Relaxed structures from a DFT study of a free-standing 1.18 nm thick (111) film of Mo (Im-3m); 13 atomic layers

They can include metastable forms, forms that only their symmetry keeps from distorting, and reference structures, such as a clean host or a free molecule. Many lattices were held, and may come from another functional.

A film (13 Mo atoms), relaxed in PBEsol:
13
Lattice="4.4605 0 0 2.2303 3.8629 0 0 0 25.9" pbc="T T F"
Mo 0 0 7.822
Mo 4.461 2.575 8.542
Mo 2.23 1.288 9.249
Mo 0 0 10.255
Mo 4.461 2.575 11.125
Mo 2.23 1.288 12.033
Mo 0 0 12.95
Mo 4.461 2.575 13.867
Mo 2.23 1.288 14.775
Mo 0 0 15.645
Mo 4.461 2.575 16.651
Mo 2.23 1.288 17.358
Mo 0 0 18.078

A film (13 Mo atoms), relaxed in r2SCAN:
13
Lattice="4.4605 0 0 2.2303 3.8629 0 0 0 25.9" pbc="T T F"
Mo 0 0 7.737
Mo 4.461 2.575 8.471
Mo 2.23 1.288 9.195
Mo 0 0 10.199
Mo 4.461 2.575 11.093
Mo 2.23 1.288 12.021
Mo 0 0 12.95
Mo 4.461 2.575 13.879
Mo 2.23 1.288 14.807
Mo 0 0 15.701
Mo 4.461 2.575 16.705
Mo 2.23 1.288 17.429
Mo 0 0 18.163
